Relaxed structures: Cmcm ZrSi2(010) on P4/nmm BaHI(001)

8 cells of ZrSi2(010) on 5 of BaHI(001), with [10-1] along [120]; the film is strained by +1.7% and +1.2% in the plane and −0.9% along its normal. The learned potential PET-MAD placed the film on the substrate, for up to three pairs of terminations. DFT then relaxed up to 6 Å on each side of the interface, with the rest of the substrate held and the rest of the film rigid, and the same atoms of each slab alone.

The interface (30 Ba, 30 H, 30 I, 64 Si and 32 Zr atoms), relaxed in r2SCAN+rVV10:
186
Lattice="4.7147 9.4294 0 -9.4294 4.7147 0 0 0 50.4" pbc="T T F"
I -7.072 4.715 7.335
I -2.358 4.715 7.335
I 2.357 4.715 7.335
I -2.358 9.429 7.335
I 2.357 9.429 7.335
Ba -4.715 2.358 8.747
Ba 0 2.358 8.747
Ba -4.715 7.073 8.747
Ba 0 7.073 8.747
Ba -4.715 11.787 8.747
H 0 -0.001 10.046
H -2.364 2.355 10.046
H -4.715 4.714 10.046
H 0 4.714 10.046
H -7.078 7.069 10.046
H -2.363 7.069 10.046
H 2.351 7.069 10.046
H -4.715 9.429 10.046
H 0 9.429 10.046
H -2.364 11.784 10.046
Ba -7.077 4.716 11.371
Ba -2.362 4.716 11.371
Ba 2.353 4.716 11.371
Ba -2.362 9.431 11.371
Ba 2.353 9.431 11.371
I -4.715 2.357 12.64
I 0 2.357 12.64
I -4.715 7.072 12.64
I 0 7.072 12.64
I -4.715 11.787 12.64
I -7.072 4.715 15.082
I -2.357 4.715 15.082
I 2.357 4.715 15.082
I -2.357 9.429 15.082
I 2.357 9.429 15.082
Ba -4.715 2.357 16.379
Ba 0 2.357 16.379
Ba -4.715 7.072 16.379
Ba 0 7.072 16.379
Ba -4.715 11.787 16.379
H 0 0 17.711
H -2.357 2.357 17.711
H -4.715 4.715 17.711
H 0 4.715 17.711
H -7.072 7.072 17.711
H -2.357 7.072 17.711
H 2.357 7.072 17.711
H -4.715 9.429 17.711
H 0 9.429 17.711
H -2.357 11.787 17.711
Ba -7.072 4.715 19.043
Ba -2.357 4.715 19.043
Ba 2.357 4.715 19.043
Ba -2.357 9.429 19.043
Ba 2.357 9.429 19.043
I -4.715 2.357 20.339
I 0 2.357 20.339
I -4.715 7.072 20.339
I 0 7.072 20.339
I -4.715 11.787 20.339
I -7.072 4.715 22.782
I -2.357 4.715 22.782
I 2.357 4.715 22.782
I -2.357 9.429 22.782
I 2.357 9.429 22.782
Ba -0.013 2.34 24.062
Ba 0.038 7.045 24.101
Ba -4.704 7.071 24.058
Ba -4.75 11.808 24.093
Ba -0.009 11.784 24.077
H -2.342 7.017 25.346
H 0.023 4.62 25.401
H 2.368 7.055 25.447
H -4.719 9.405 25.423
H 0.053 9.458 25.445
H -2.392 11.846 25.357
H -0.056 0.044 25.482
H -2.387 2.284 25.512
H -4.752 4.729 25.473
H -7.041 7.103 25.477
Ba -2.315 9.434 26.611
Ba -2.36 4.631 26.713
Ba -7.152 4.785 26.746
Ba -7.029 9.413 26.821
Ba 2.313 9.389 26.964
I -0.062 6.905 27.842
I -4.675 11.722 27.962
I 0.051 2.457 28.221
I -4.275 7.141 28.187
I -0.431 11.881 28.179
Si 1.861 9.081 30.331
Zr -1.653 1.945 30.825
Zr 0.613 6.758 30.826
Zr -4.126 8.968 30.789
Zr -0.51 10.213 30.825
Zr -5.27 12.568 30.838
Zr -6.388 4.237 30.947
Zr -2.983 5.539 30.94
Zr -7.69 7.821 30.864
Si -0.596 4.369 31.305
Si -2.921 11.33 31.318
Si -8.773 5.433 31.448
Si -5.36 6.645 31.411
Si -1.73 7.887 31.393
Si -6.493 10.2 31.394
Si -4.004 3.119 31.481
Si 2.357 7.373 32.849
Si 1.273 10.633 32.831
Si 0.051 2.569 32.973
Si -4.685 4.893 33.034
Si -1.152 6.069 32.978
Si -5.854 8.437 32.969
Si -2.352 9.616 32.962
Si -3.464 13.105 33.002
Zr -2.319 3.682 33.811
Zr 1.226 4.921 33.793
Zr -7.045 6.08 33.822
Zr -3.493 7.256 33.821
Zr -0.006 8.411 33.827
Zr 3.627 9.627 33.829
Zr -4.701 10.8 33.804
Zr -1.117 11.937 33.811
Si -1.731 1.944 35.932
Si -4.085 3.123 35.937
Si -6.445 4.301 35.932
Si -0.549 4.302 35.937
Si -8.8 5.481 35.937
Si -2.909 5.48 35.932
Si -5.264 6.659 35.937
Si 0.627 6.659 35.932
Si -7.624 7.838 35.932
Si -1.728 7.838 35.937
Si -4.088 9.016 35.932
Si 1.808 9.017 35.937
Si -6.443 10.195 35.937
Si -0.552 10.195 35.932
Si -2.907 11.374 35.937
Si -5.267 12.552 35.932
Zr 0.038 2.534 38.06
Zr -4.676 4.892 38.06
Zr -1.14 6.07 38.06
Zr 2.396 7.249 38.06
Zr -5.855 8.428 38.06
Zr -2.319 9.606 38.06
Zr 1.217 10.785 38.06
Zr -3.498 13.142 38.06
Si -2.318 3.712 38.839
Si 1.218 4.891 38.839
Si -7.033 6.069 38.839
Si -3.497 7.248 38.839
Si 0.039 8.427 38.839
Si 3.575 9.606 38.839
Si -4.675 10.784 38.839
Si -1.139 11.963 38.839
Si -1.729 1.943 40.388
Si -6.443 4.3 40.388
Si -2.907 5.479 40.388
Si 0.629 6.657 40.388
Si -7.622 7.836 40.388
Si -4.086 9.015 40.388
Si -0.55 10.194 40.388
Si -5.264 12.551 40.388
Zr -4.087 3.119 41.113
Zr -0.551 4.298 41.113
Zr -8.802 5.477 41.113
Zr -5.266 6.655 41.113
Zr -1.73 7.834 41.113
Zr 1.806 9.013 41.113
Zr -6.444 10.191 41.113
Zr -2.908 11.37 41.113
Si 0.038 2.536 43.265
Si -2.32 3.705 43.266
Si -4.677 4.894 43.265
Si 1.217 4.883 43.266
Si -7.034 6.062 43.266
Si -1.141 6.072 43.265
Si -3.498 7.241 43.266
Si 2.395 7.251 43.265
Si -5.855 8.43 43.265
Si 0.038 8.419 43.266
Si -2.319 9.608 43.265
Si 3.574 9.598 43.266
Si -4.677 10.777 43.266
Si 1.217 10.787 43.265
Si -1.141 11.955 43.266
Si -3.498 13.144 43.265

The strained slab of Cmcm ZrSi2(010) alone (64 Si and 32 Zr atoms), relaxed in r2SCAN+rVV10:
96
Lattice="4.7147 9.4294 0 -9.4294 4.7147 0 0 0 25.6" pbc="T T F"
Si -0.57 4.183 5.979
Si -5.284 6.54 5.971
Si 1.788 8.898 5.977
Si -2.927 11.255 5.973
Zr -1.748 1.825 6.555
Zr -6.462 4.183 6.554
Zr -2.928 5.361 6.554
Zr 0.61 6.54 6.555
Zr -7.641 7.718 6.554
Zr -4.105 8.897 6.554
Zr -0.57 10.076 6.554
Zr -5.284 12.433 6.554
Si -4.106 3.003 7.248
Si -8.82 5.361 7.248
Si -1.748 7.718 7.248
Si -6.463 10.076 7.248
Si -0.023 2.544 8.57
Si -4.738 4.902 8.571
Si -1.115 5.82 8.57
Si 2.334 7.259 8.571
Si -5.83 8.177 8.57
Si -2.381 9.616 8.571
Si 1.242 10.534 8.57
Si -3.472 12.892 8.57
Zr -2.408 3.569 9.516
Zr 1.27 4.795 9.516
Zr -7.123 5.926 9.517
Zr -3.445 7.152 9.517
Zr -0.051 8.284 9.516
Zr 3.627 9.51 9.517
Zr -4.766 10.641 9.517
Zr -1.088 11.867 9.517
Si -1.75 1.824 11.632
Si -4.104 3.003 11.636
Si -6.464 4.181 11.632
Si -0.568 4.182 11.636
Si -8.819 5.36 11.636
Si -2.928 5.36 11.632
Si -5.283 6.539 11.636
Si 0.608 6.539 11.632
Si -7.643 7.717 11.632
Si -1.747 7.718 11.636
Si -4.107 8.896 11.632
Si 1.789 8.896 11.636
Si -6.462 10.075 11.636
Si -0.571 10.075 11.632
Si -2.926 11.254 11.636
Si -5.286 12.432 11.632
Zr 0.019 2.414 13.76
Zr -4.695 4.771 13.76
Zr -1.159 5.95 13.76
Zr 2.377 7.129 13.76
Zr -5.874 8.307 13.76
Zr -2.338 9.486 13.76
Zr 1.198 10.665 13.76
Zr -3.517 13.022 13.76
Si -2.337 3.592 14.538
Si 1.199 4.771 14.538
Si -7.052 5.949 14.538
Si -3.516 7.128 14.538
Si 0.02 8.307 14.538
Si 3.556 9.485 14.538
Si -4.694 10.664 14.538
Si -1.158 11.843 14.538
Si -1.748 1.823 16.088
Si -6.462 4.18 16.088
Si -2.926 5.359 16.088
Si 0.61 6.537 16.088
Si -7.641 7.716 16.088
Si -4.105 8.895 16.088
Si -0.569 10.073 16.088
Si -5.284 12.431 16.088
Zr -4.106 2.999 16.813
Zr -0.57 4.178 16.813
Zr -8.821 5.357 16.813
Zr -5.285 6.535 16.813
Zr -1.749 7.714 16.813
Zr 1.787 8.893 16.813
Zr -6.463 10.071 16.813
Zr -2.928 11.25 16.813
Si 0.019 2.416 18.964
Si -2.338 3.584 18.966
Si -4.696 4.774 18.964
Si 1.198 4.763 18.966
Si -7.053 5.942 18.966
Si -1.16 5.952 18.964
Si -3.517 7.12 18.966
Si 2.376 7.131 18.964
Si -5.874 8.309 18.964
Si 0.019 8.299 18.966
Si -2.338 9.488 18.964
Si 3.555 9.478 18.966
Si -4.696 10.656 18.966
Si 1.198 10.667 18.964
Si -1.16 11.835 18.966
Si -3.517 13.024 18.964

The interface (30 Ba, 30 H, 30 I, 64 Si and 32 Zr atoms), relaxed in r2SCAN+rVV10:
186
Lattice="4.7147 9.4294 0 -9.4294 4.7147 0 0 0 50.4" pbc="T T F"
I -7.072 4.715 7.183
I -2.358 4.715 7.183
I 2.357 4.715 7.183
I -2.358 9.429 7.183
I 2.357 9.429 7.183
Ba -4.715 2.358 8.594
Ba 0 2.358 8.594
Ba -4.715 7.073 8.594
Ba 0 7.073 8.594
Ba -4.715 11.787 8.594
H 0 -0.001 9.893
H -2.364 2.355 9.894
H -4.715 4.714 9.893
H 0 4.714 9.893
H -7.078 7.069 9.894
H -2.363 7.069 9.894
H 2.351 7.069 9.894
H -4.715 9.429 9.893
H 0 9.429 9.893
H -2.364 11.784 9.894
Ba -7.077 4.716 11.218
Ba -2.362 4.716 11.218
Ba 2.353 4.716 11.218
Ba -2.362 9.431 11.218
Ba 2.353 9.431 11.218
I -4.715 2.357 12.487
I 0 2.357 12.487
I -4.715 7.072 12.487
I 0 7.072 12.487
I -4.715 11.787 12.487
I -7.072 4.715 14.929
I -2.357 4.715 14.929
I 2.357 4.715 14.929
I -2.357 9.429 14.929
I 2.357 9.429 14.929
Ba -4.715 2.357 16.226
Ba 0 2.357 16.226
Ba -4.715 7.072 16.226
Ba 0 7.072 16.226
Ba -4.715 11.787 16.226
H 0 0 17.558
H -2.357 2.357 17.558
H -4.715 4.715 17.558
H 0 4.715 17.558
H -7.072 7.072 17.558
H -2.357 7.072 17.558
H 2.357 7.072 17.558
H -4.715 9.429 17.558
H 0 9.429 17.558
H -2.357 11.787 17.558
Ba -7.072 4.715 18.89
Ba -2.357 4.715 18.89
Ba 2.357 4.715 18.89
Ba -2.357 9.429 18.89
Ba 2.357 9.429 18.89
I -4.715 2.357 20.187
I 0 2.357 20.187
I -4.715 7.072 20.187
I 0 7.072 20.187
I -4.715 11.787 20.187
I -7.072 4.715 22.629
I -2.357 4.715 22.629
I 2.357 4.715 22.629
I -2.357 9.429 22.629
I 2.357 9.429 22.629
Ba -0.007 2.365 23.921
Ba -4.706 7.063 23.926
Ba 0.002 7.078 23.89
Ba -4.715 11.786 23.919
Ba -0.003 11.778 23.9
H -0.005 0.012 25.197
H -2.391 2.371 25.243
H -4.701 4.677 25.235
H -0.008 4.754 25.243
H -7.069 7.074 25.207
H -2.316 7.057 25.243
H 2.331 7.078 25.208
H -4.712 9.418 25.204
H -0.002 9.421 25.22
H -2.337 11.778 25.2
Ba -7.075 4.699 26.495
Ba -7.064 9.443 26.509
Ba -2.354 9.42 26.532
Ba 2.348 9.433 26.529
Ba -2.357 4.716 26.563
I 0 2.367 27.736
I -4.706 7.05 27.746
I -4.715 11.792 27.704
I 0.066 7.131 27.931
I -0.074 11.726 27.9
Si 2.828 6.447 30.925
Si -1.913 8.835 30.86
Si 1.674 9.997 30.923
Si -3.061 12.38 30.931
Si 0.481 1.747 30.972
Si -4.238 4.13 31.002
Si -0.719 5.27 30.989
Si -5.438 7.651 31.04
Zr -1.887 2.923 31.432
Zr 1.644 4.115 31.44
Zr -6.602 5.285 31.441
Zr -3.068 6.481 31.423
Zr 0.461 7.644 31.359
Zr 4.009 8.816 31.419
Zr -4.246 10.01 31.415
Zr -0.698 11.182 31.367
Si -1.292 1.143 33.532
Si -3.653 2.34 33.525
Si -6.001 3.51 33.525
Si -0.139 3.514 33.532
Si -8.365 4.695 33.524
Si -2.479 4.701 33.533
Si -4.819 5.887 33.533
Si 1.043 5.888 33.525
Si -7.192 7.059 33.532
Si -1.301 7.058 33.521
Si 2.226 8.229 33.518
Si -3.665 8.255 33.532
Si -6.02 9.418 33.526
Si -0.119 9.413 33.512
Si -2.465 10.6 33.517
Si -4.833 11.77 33.531
Zr 0.468 1.753 35.667
Zr -4.246 4.11 35.667
Zr -0.71 5.289 35.667
Zr 2.826 6.468 35.667
Zr -5.425 7.646 35.667
Zr -1.889 8.825 35.667
Zr 1.647 10.004 35.667
Zr -3.068 12.361 35.667
Si -1.888 2.931 36.446
Si 1.648 4.11 36.446
Si -6.603 5.288 36.446
Si -3.067 6.467 36.446
Si 0.469 7.646 36.446
Si 4.005 8.824 36.446
Si -4.245 10.003 36.446
Si -0.709 11.182 36.446
Si -1.297 1.164 37.98
Si -6.012 3.521 37.98
Si -2.476 4.7 37.98
Si 1.06 5.879 37.98
Si -7.19 7.057 37.98
Si -3.654 8.236 37.98
Si -0.118 9.415 37.98
Si -4.833 11.772 37.98
Zr -3.655 2.343 38.76
Zr -0.119 3.522 38.76
Zr -8.37 4.7 38.76
Zr -4.834 5.879 38.76
Zr -1.298 7.058 38.76
Zr 2.238 8.236 38.76
Zr -6.013 9.415 38.76
Zr -2.477 10.594 38.76
Si 0.471 1.754 40.901
Si -1.887 2.936 40.907
Si -4.244 4.111 40.901
Si 1.649 4.115 40.907
Si -6.601 5.293 40.907
Si -0.708 5.29 40.901
Si -3.066 6.472 40.907
Si 2.828 6.468 40.901
Si -5.423 7.647 40.901
Si 0.47 7.651 40.907
Si -1.887 8.826 40.901
Si 4.006 8.829 40.907
Si -4.244 10.008 40.907
Si 1.649 10.005 40.901
Si -0.708 11.187 40.907
Si -3.065 12.362 40.901
Zr -1.3 1.163 43.012
Zr -6.015 3.521 43.012
Zr -2.479 4.699 43.012
Zr 1.057 5.878 43.012
Zr -7.194 7.057 43.012
Zr -3.657 8.236 43.012
Zr -0.121 9.414 43.012
Zr -4.836 11.771 43.012
Si -3.658 2.341 43.528
Si -0.122 3.52 43.528
Si -8.372 4.699 43.528
Si -4.836 5.877 43.528
Si -1.3 7.056 43.528
Si 2.236 8.235 43.528
Si -6.015 9.413 43.528
Si -2.479 10.592 43.528

The strained slab of Cmcm ZrSi2(010) alone (64 Si and 32 Zr atoms), relaxed in r2SCAN+rVV10:
96
Lattice="4.7147 9.4294 0 -9.4294 4.7147 0 0 0 25.92" pbc="T T F"
Si 0.472 1.744 6.727
Si -4.242 4.101 6.727
Si -0.706 5.28 6.735
Si 2.83 6.459 6.732
Si -5.421 7.638 6.732
Si -1.885 8.816 6.727
Si 1.651 9.995 6.733
Si -3.064 12.352 6.734
Zr -1.885 2.925 7.223
Zr 1.651 4.103 7.223
Zr -6.599 5.279 7.223
Zr -3.063 6.457 7.222
Zr 0.473 7.637 7.223
Zr 4.009 8.815 7.223
Zr -4.243 9.996 7.223
Zr -0.707 11.175 7.223
Si -1.296 1.156 9.336
Si -3.653 2.333 9.334
Si -6.01 3.513 9.337
Si -0.117 3.512 9.334
Si -8.367 4.691 9.334
Si -2.474 4.692 9.337
Si -4.831 5.87 9.334
Si 1.062 5.87 9.337
Si -7.189 7.049 9.336
Si -1.295 7.048 9.334
Si -3.653 8.227 9.336
Si 2.241 8.227 9.334
Si -6.01 9.406 9.334
Si -0.117 9.406 9.336
Si -2.474 10.585 9.334
Si -4.831 11.764 9.337
Zr 0.472 1.744 11.472
Zr -4.242 4.102 11.472
Zr -0.706 5.28 11.472
Zr 2.83 6.459 11.472
Zr -5.421 7.638 11.472
Zr -1.885 8.816 11.472
Zr 1.651 9.995 11.472
Zr -3.064 12.352 11.472
Si -1.884 2.922 12.25
Si 1.652 4.101 12.25
Si -6.599 5.279 12.25
Si -3.063 6.458 12.25
Si 0.473 7.637 12.25
Si 4.009 8.816 12.25
Si -4.242 9.994 12.25
Si -0.706 11.173 12.25
Si -1.293 1.155 13.785
Si -6.008 3.513 13.785
Si -2.472 4.691 13.785
Si 1.064 5.87 13.785
Si -7.186 7.049 13.785
Si -3.65 8.227 13.785
Si -0.114 9.406 13.785
Si -4.829 11.763 13.785
Zr -3.651 2.334 14.564
Zr -0.116 3.513 14.564
Zr -8.366 4.691 14.564
Zr -4.83 5.87 14.564
Zr -1.294 7.049 14.564
Zr 2.242 8.227 14.564
Zr -6.009 9.406 14.564
Zr -2.473 10.585 14.564
Si 0.474 1.745 16.706
Si -1.883 2.927 16.712
Si -4.24 4.102 16.706
Si 1.653 4.106 16.712
Si -6.598 5.285 16.712
Si -0.704 5.281 16.706
Si -3.062 6.463 16.712
Si 2.832 6.46 16.706
Si -5.419 7.638 16.706
Si 0.474 7.642 16.712
Si -1.883 8.817 16.706
Si 4.01 8.821 16.712
Si -4.24 9.999 16.712
Si 1.653 9.996 16.706
Si -0.704 11.178 16.712
Si -3.061 12.353 16.706
Zr -1.296 1.155 18.817
Zr -6.011 3.512 18.817
Zr -2.475 4.691 18.817
Zr 1.061 5.869 18.817
Zr -7.19 7.048 18.817
Zr -3.654 8.227 18.817
Zr -0.118 9.405 18.817
Zr -4.832 11.763 18.817
Si -3.654 2.332 19.333
Si -0.118 3.511 19.333
Si -8.368 4.69 19.333
Si -4.832 5.868 19.333
Si -1.296 7.047 19.333
Si 2.24 8.226 19.333
Si -6.011 9.404 19.333
Si -2.475 10.583 19.333

The interface (30 Ba, 30 H, 30 I, 64 Si and 32 Zr atoms), relaxed in r2SCAN+rVV10:
186
Lattice="4.7147 9.4294 0 -9.4294 4.7147 0 0 0 50.4" pbc="T T F"
I -7.072 4.715 7.083
I -2.358 4.715 7.083
I 2.357 4.715 7.083
I -2.358 9.429 7.083
I 2.357 9.429 7.083
Ba -4.715 2.358 8.495
Ba 0 2.358 8.495
Ba -4.715 7.073 8.495
Ba 0 7.073 8.495
Ba -4.715 11.787 8.495
H 0 -0.001 9.794
H -2.364 2.355 9.794
H -4.715 4.714 9.794
H 0 4.714 9.794
H -7.078 7.069 9.794
H -2.363 7.069 9.794
H 2.351 7.069 9.794
H -4.715 9.429 9.794
H 0 9.429 9.794
H -2.364 11.784 9.794
Ba -7.077 4.716 11.119
Ba -2.362 4.716 11.119
Ba 2.353 4.716 11.119
Ba -2.362 9.431 11.119
Ba 2.353 9.431 11.119
I -4.715 2.357 12.388
I 0 2.357 12.388
I -4.715 7.072 12.388
I 0 7.072 12.388
I -4.715 11.787 12.388
I -7.072 4.715 14.83
I -2.357 4.715 14.83
I 2.357 4.715 14.83
I -2.357 9.429 14.83
I 2.357 9.429 14.83
Ba -4.715 2.357 16.127
Ba 0 2.357 16.127
Ba -4.715 7.072 16.127
Ba 0 7.072 16.127
Ba -4.715 11.787 16.127
H 0 0 17.459
H -2.357 2.357 17.459
H -4.715 4.715 17.459
H 0 4.715 17.459
H -7.072 7.072 17.459
H -2.357 7.072 17.459
H 2.357 7.072 17.459
H -4.715 9.429 17.459
H 0 9.429 17.459
H -2.357 11.787 17.459
Ba -7.072 4.715 18.791
Ba -2.357 4.715 18.791
Ba 2.357 4.715 18.791
Ba -2.357 9.429 18.791
Ba 2.357 9.429 18.791
I -4.715 2.357 20.088
I 0 2.357 20.088
I -4.715 7.072 20.088
I 0 7.072 20.088
I -4.715 11.787 20.088
I -7.072 4.715 22.53
I -2.357 4.715 22.53
I 2.357 4.715 22.53
I -2.357 9.429 22.53
I 2.357 9.429 22.53
Ba 0.005 2.353 23.825
Ba -4.718 7.072 23.821
Ba -0.008 7.08 23.825
Ba -4.704 11.79 23.78
Ba -0.007 11.777 23.778
H -2.393 2.349 25.117
H -4.722 4.666 25.132
H -0.006 4.722 25.086
H -7.059 7.065 25.092
H -2.38 7.077 25.109
H 2.393 7.084 25.115
H -4.705 9.471 25.124
H -0.008 9.458 25.12
H -2.35 11.781 25.148
H -4.703 14.109 25.117
Ba -7.064 4.701 26.445
Ba -2.369 4.702 26.401
Ba 2.362 4.733 26.392
Ba 2.365 9.428 26.417
Ba -2.368 9.435 26.459
I 0.033 2.377 27.587
I -0.031 7.062 27.61
I -4.747 7.076 27.655
I 0.025 11.707 27.839
I -4.71 11.834 27.843
Si -0.374 0.45 31.128
Si -2.505 1.511 31.114
Si -5.1 2.816 31.139
Si -1.477 3.664 31.137
Si -7.231 3.883 31.095
Si -4.023 4.944 31.127
Si 1.948 5.144 31.113
Si 3.002 7.277 31.132
Si -2.767 7.476 31.148
Si 0.88 8.345 31.137
Si -4.881 8.577 31.138
Si -1.702 9.607 31.086
Si -3.819 10.7 31.13
Si 0.657 2.594 31.163
Si -6.156 6.008 31.152
Si -0.183 6.21 31.169
Zr -6.824 7.936 33.127
Zr 0.248 10.294 33.093
Zr -4.466 12.645 33.097
Zr -2.108 5.573 33.157
Zr -0.94 2.041 33.429
Zr -5.653 4.413 33.436
Zr 1.433 6.741 33.435
Zr -3.274 9.104 33.429
Si -2.104 11.473 33.941
Si -3.302 3.215 33.954
Si 0.248 4.391 33.961
Si -8.009 5.58 33.952
Si -4.468 6.759 33.953
Si -0.919 7.932 33.951
Si 2.602 9.108 33.952
Si -5.633 10.29 33.951
Si -2.698 1.45 35.556
Si 0.838 2.629 35.556
Si -7.412 3.808 35.556
Si -3.876 4.986 35.556
Si -0.34 6.165 35.556
Si 3.196 7.344 35.556
Si -5.055 8.522 35.556
Si -1.519 9.701 35.556
Zr -0.341 0.272 36.336
Zr -5.056 2.629 36.336
Zr -1.52 3.808 36.336
Zr 2.016 4.987 36.336
Zr -6.235 6.165 36.336
Zr -2.699 7.344 36.336
Zr 0.837 8.523 36.336
Zr -3.877 10.88 36.336
Si -0.933 2.039 38.457
Si -3.288 3.218 38.462
Si -5.648 4.396 38.457
Si 0.248 4.396 38.462
Si -8.003 5.575 38.462
Si -2.112 5.575 38.457
Si -4.467 6.754 38.462
Si 1.424 6.753 38.457
Si -6.827 7.932 38.457
Si -0.931 7.932 38.462
Si -3.291 9.111 38.457
Si 2.605 9.111 38.462
Si -5.645 10.29 38.462
Si 0.245 10.289 38.457
Si -2.109 11.468 38.462
Si -4.469 12.647 38.457
Zr -2.7 1.452 40.559
Zr 0.836 2.63 40.559
Zr -7.415 3.809 40.559
Zr -3.879 4.988 40.559
Zr -0.343 6.166 40.559
Zr 3.193 7.345 40.559
Zr -5.057 8.524 40.559
Zr -1.521 9.702 40.559
Si -0.342 0.272 41.441
Si -5.056 2.629 41.441
Si -1.52 3.808 41.441
Si 2.016 4.986 41.441
Si -6.235 6.165 41.441
Si -2.699 7.344 41.441
Si 0.837 8.522 41.441
Si -3.878 10.88 41.441
Si -0.936 2.041 43.131
Si -5.651 4.399 43.131
Si -2.115 5.577 43.131
Si 1.421 6.756 43.131
Si -6.829 7.935 43.131
Si -3.293 9.114 43.131
Si 0.243 10.292 43.131
Si -4.472 12.649 43.131
Zr -3.294 3.22 43.447
Zr 0.242 4.398 43.447
Zr -8.008 5.577 43.447
Zr -4.472 6.756 43.447
Zr -0.936 7.934 43.447
Zr 2.6 9.113 43.447
Zr -5.651 10.292 43.447
Zr -2.115 11.47 43.447

The strained slab of Cmcm ZrSi2(010) alone (64 Si and 32 Zr atoms), relaxed in r2SCAN+rVV10:
96
Lattice="4.7147 9.4294 0 -9.4294 4.7147 0 0 0 25.6" pbc="T T F"
Si -0.319 0.266 6.632
Si -2.674 1.439 6.599
Si -5.033 2.623 6.632
Si 0.862 2.618 6.599
Si -7.389 3.796 6.599
Si -1.497 3.802 6.632
Si -3.853 4.975 6.599
Si 2.039 4.981 6.632
Si -6.212 6.159 6.632
Si -0.317 6.154 6.599
Si -2.676 7.338 6.632
Si 3.219 7.332 6.599
Si -5.032 8.511 6.599
Si 0.86 8.517 6.632
Si -1.496 9.69 6.599
Si -3.855 10.874 6.632
Zr -0.907 2.031 8.813
Zr -5.622 4.388 8.813
Zr -2.086 5.567 8.813
Zr 1.45 6.745 8.813
Zr -6.8 7.924 8.813
Zr -3.264 9.103 8.813
Zr 0.272 10.281 8.813
Zr -4.443 12.639 8.813
Si -3.264 3.21 9.459
Si 0.272 4.388 9.459
Si -7.979 5.567 9.459
Si -4.443 6.746 9.459
Si -0.907 7.924 9.459
Si 2.629 9.103 9.459
Si -5.622 10.282 9.459
Si -2.086 11.46 9.459
Si -2.675 1.442 11.069
Si 0.861 2.62 11.069
Si -7.389 3.799 11.069
Si -3.853 4.978 11.069
Si -0.317 6.156 11.069
Si 3.219 7.335 11.069
Si -5.032 8.514 11.069
Si -1.496 9.692 11.069
Zr -0.318 0.263 11.848
Zr -5.033 2.62 11.848
Zr -1.497 3.799 11.848
Zr 2.039 4.978 11.848
Zr -6.212 6.157 11.848
Zr -2.676 7.335 11.848
Zr 0.86 8.514 11.848
Zr -3.854 10.871 11.848
Si -0.91 2.03 13.969
Si -3.265 3.209 13.974
Si -5.625 4.387 13.969
Si 0.271 4.388 13.974
Si -7.98 5.566 13.974
Si -2.089 5.566 13.969
Si -4.444 6.745 13.974
Si 1.447 6.745 13.969
Si -6.804 7.923 13.969
Si -0.908 7.924 13.974
Si -3.268 9.102 13.969
Si 2.628 9.102 13.974
Si -5.622 10.281 13.974
Si 0.268 10.281 13.969
Si -2.086 11.46 13.974
Si -4.446 12.638 13.969
Zr -2.677 1.443 16.072
Zr 0.859 2.621 16.072
Zr -7.392 3.8 16.072
Zr -3.856 4.979 16.072
Zr -0.32 6.157 16.072
Zr 3.216 7.336 16.072
Zr -5.034 8.515 16.072
Zr -1.498 9.694 16.072
Si -0.319 0.263 16.953
Si -5.033 2.62 16.953
Si -1.497 3.799 16.953
Si 2.039 4.978 16.953
Si -6.212 6.156 16.953
Si -2.676 7.335 16.953
Si 0.86 8.514 16.953
Si -3.855 10.871 16.953
Si -0.913 2.033 18.643
Si -5.628 4.39 18.643
Si -2.092 5.569 18.643
Si 1.444 6.747 18.643
Si -6.806 7.926 18.643
Si -3.27 9.105 18.643
Si 0.266 10.283 18.643
Si -4.449 12.641 18.643
Zr -3.271 3.211 18.959
Zr 0.265 4.39 18.959
Zr -7.985 5.568 18.959
Zr -4.449 6.747 18.959
Zr -0.913 7.926 18.959
Zr 2.623 9.104 18.959
Zr -5.628 10.283 18.959
Zr -2.092 11.462 18.959
